Relaxed surfaces of GeFe4Co3 (R-3m)

Miller indices refer to the conventional cell with roughly a = 5.1 Å, c = 12.4 Å. A slab's termination, or an adsorbate's site, needn't be the most stable one. Unless it was free, the lattice is the bulk crystal's, which may come from another functional.

A (10-11) slab (9 Co, 12 Fe and 3 Ge atoms, net moment 49.5 μB), relaxed in r2SCAN with the first 8 atoms held:
24
Lattice="5.1314 0 0 -2.5657 4.3895 0 0 0 24.5981" pbc="T T F"
Fe 1.283 0.695 11.253
Fe 3.849 0.695 11.253
Ge 0 2.89 11.253
Co 2.566 2.89 11.253
Co 1.283 2.14 13.345
Co 3.849 2.14 13.345
Fe 0 4.335 13.345
Fe 2.566 4.335 13.345
Ge 2.566 3.951 6.857
Fe 1.289 1.744 7.083
Fe 3.842 1.744 7.083
Co 0 3.904 7.209
Fe 0 1.463 9.133
Fe 2.566 1.47 9.147
Co -1.311 3.683 9.163
Co 1.311 3.683 9.163
Co 0 1.426 15.427
Ge 2.566 1.38 15.419
Fe -1.286 3.564 15.481
Fe 1.286 3.564 15.481
Co 1.307 0.501 17.447
Co 3.824 0.501 17.447
Fe 0 2.584 17.647
Fe 2.566 2.805 17.581

A (0001) slab (9 Co, 12 Fe and 3 Ge atoms, net moment 49.7 μB), relaxed in r2SCAN with the first 8 atoms held:
24
Lattice="5.1314 0 0 -2.5657 4.4439 0 0 0 24.47" pbc="T T F"
Co 1.283 0.741 11.202
Co 3.849 0.741 11.202
Ge 0 2.963 11.202
Co 2.566 2.963 11.202
Fe 0 0 13.268
Fe 2.566 0 13.268
Fe -1.283 2.222 13.268
Fe 1.283 2.222 13.268
Ge 0 0 6.884
Co 2.566 0.001 7.229
Co 1.284 2.221 7.229
Co 3.848 2.221 7.229
Fe 0 1.467 9.134
Fe -1.295 3.71 9.134
Fe 1.295 3.71 9.134
Fe 2.566 1.481 9.167
Co 0 1.495 15.341
Ge 2.566 1.481 15.316
Co -1.271 3.696 15.341
Co 1.271 3.696 15.341
Fe 1.246 0.72 17.352
Fe 3.885 0.72 17.352
Fe 2.566 3.005 17.352
Fe 0 2.963 17.508

A (11-20) slab (15 Co, 20 Fe and 5 Ge atoms, net moment 83.3 μB), relaxed in r2SCAN:
40
Lattice="5.0843 0 0 -0.0946 7.2231 0 0 0 26.9685" pbc="T T F"
Fe 4.281 5.409 7.244
Co 1.744 5.351 7.584
Ge 2.826 3.271 8.155
Fe 2.866 0.184 8.259
Fe 0.293 3.545 8.449
Co 0.211 7.148 8.501
Fe 3.748 5.456 9.567
Fe 1.412 1.766 9.691
Co 4.004 1.814 9.667
Co 1.303 5.446 9.786
Fe 2.464 0.037 10.94
Co 2.401 3.616 10.888
Fe 4.911 3.655 10.908
Ge 4.89 7.217 10.982
Fe 0.876 1.876 12.195
Co 3.422 1.85 12.195
Co 0.84 5.424 12.217
Fe 3.391 5.45 12.174
Fe 1.978 0.034 13.484
Co 4.528 0.048 13.484
Fe 4.566 3.649 13.484
Ge 2.036 3.69 13.484
Fe 0.876 1.876 14.773
Co 3.422 1.85 14.773
Co 0.84 5.424 14.751
Fe 3.391 5.45 14.795
Fe 2.464 0.037 16.028
Ge 4.89 7.217 15.987
Co 2.401 3.616 16.081
Fe 4.911 3.655 16.061
Co 1.303 5.446 17.183
Fe 1.412 1.766 17.277
Co 4.004 1.814 17.302
Fe 3.748 5.456 17.402
Fe 0.293 3.545 18.519
Co 0.211 7.148 18.467
Fe 2.866 0.184 18.709
Ge 2.826 3.271 18.814
Co 1.744 5.351 19.384
Fe 4.281 5.409 19.725

A (10-14) slab (15 Co, 20 Fe and 5 Ge atoms, net moment 82.3 μB), relaxed in r2SCAN:
40
Lattice="5.1314 0 0 0 7.2237 0 0 0 26.8498" pbc="T T F"
Ge 1.907 1.799 7.354
Fe 4.58 5.208 7.445
Fe 0.344 0.11 8.346
Fe 2.933 7.036 8.401
Co 0.392 3.31 8.564
Co 2.998 3.534 8.574
Fe 1.33 5.316 9.44
Co 3.922 1.646 9.619
Fe 3.956 5.327 9.685
Co 1.458 1.624 9.84
Fe 4.945 3.466 10.88
Fe 2.378 3.562 10.88
Co 2.441 6.997 10.924
Ge 5.028 7.098 10.919
Fe 3.415 1.657 12.096
Co 0.9 5.239 12.111
Fe 0.873 1.69 12.209
Co 3.509 5.262 12.201
Ge 2.117 3.445 13.425
Co 4.672 3.445 13.425
Fe 2.047 7.057 13.425
Fe 4.623 7.057 13.425
Co 3.509 1.629 14.649
Fe 0.873 5.201 14.641
Co 0.9 1.652 14.739
Fe 3.415 5.234 14.753
Ge 5.028 7.016 15.931
Co 2.441 7.118 15.925
Fe 2.378 3.329 15.97
Fe 4.945 3.425 15.97
Co 1.458 5.267 17.01
Fe 3.956 1.564 17.165
Co 3.922 5.245 17.231
Fe 1.33 1.574 17.41
Co 2.998 3.357 18.276
Co 0.392 3.58 18.286
Fe 2.933 7.079 18.449
Fe 0.344 6.781 18.504
Fe 4.58 1.683 19.405
Ge 1.907 5.092 19.496
